Rb2Na2TiTe4 (C222)

Rb2Na2TiTe4 was modelled from Cs2Na2TiTe4 (C222; itself a constructed crystal) by replacing Cs by Rb.

Method
The geometry is from HSE06 (our DFT code, 420 eV cutoff) under symmetry constraints. Values from r2SCAN (our DFT code), the machine-learned potential PET-MAD-S 1.6 and PBEsol (our DFT code) follow a separate relaxation.

Computing times, on virtual CPUs of a shared Intel Xeon server
Method | k-points | One run
HSE06 (our DFT code) | 3×3×3 | 3.3 min on 2 CPUs
PBEsol (our DFT code) | 4×4×4 | 3.1 min on 1 CPU
r2SCAN (our DFT code) | 4×4×4 | 2.7 min on 2 CPUs
r2SCANh (VASP) | 2×2×2 | not given
PET-MAD-S 1.6 | n/a | under 1 s on 1 CPU
One run is the wall time to compute the 9-atom cell from scratch, at fixed geometry with those k-points, plus any analysis of its bands, orbitals and charges, which differs between methods. Semilocal runs correct the energies, forces and stresses of HSE06 (our DFT code) for a coarse k-mesh, and a single run's time leaves them out.

Spin-orbit coupling is left out of the properties listed below, though the crystal holds Te. The HSE06 k-mesh is coarse, which can put its gap about 0.05 eV off.

Structure
The crystal is orthorhombic (C222). Its primitive cell in extended XYZ format, in Å:
9
Lattice="3.5763 -7.4317 0 3.5763 7.4317 0 0 0 7.2143" pbc="T T T"
Na 0 0 0
Na 3.576 0 3.607
Ti 3.576 0 0
Te 5.034 -1.599 5.737
Te 2.118 1.599 5.737
Te 5.034 1.599 1.477
Te 2.118 -1.599 1.477
Rb 1.788 3.716 1.658
Rb 1.788 -3.716 5.557

Rb has 4 Te at 3.80 to 3.88 Å.

Stability
At 0 K, HSE06 finds a vibration that is very soft or unstable.

Properties
Band gap (eV): HSE06 gives 2.21, r2SCAN gives 1.52, PBEsol gives 1.15
Formation energy (eV/atom): HSE06 gives −1.043, r2SCAN gives −1.103, PET-MAD-S 1.6 gives −1.118, PBEsol gives −0.858
Volume per atom (Å³): HSE06 gives 42.61, r2SCAN gives 41.51, PET-MAD-S 1.6 gives 40.50, PBEsol gives 39.68
Harmonic-mean hole mass (m_e): r2SCAN gives 0.92
Highest TO phonon at Γ (cm⁻¹): HSE06 gives 290, r2SCAN gives 288, PET-MAD-S 1.6 gives 284, PBEsol gives 285

In HSE06 the gap is direct.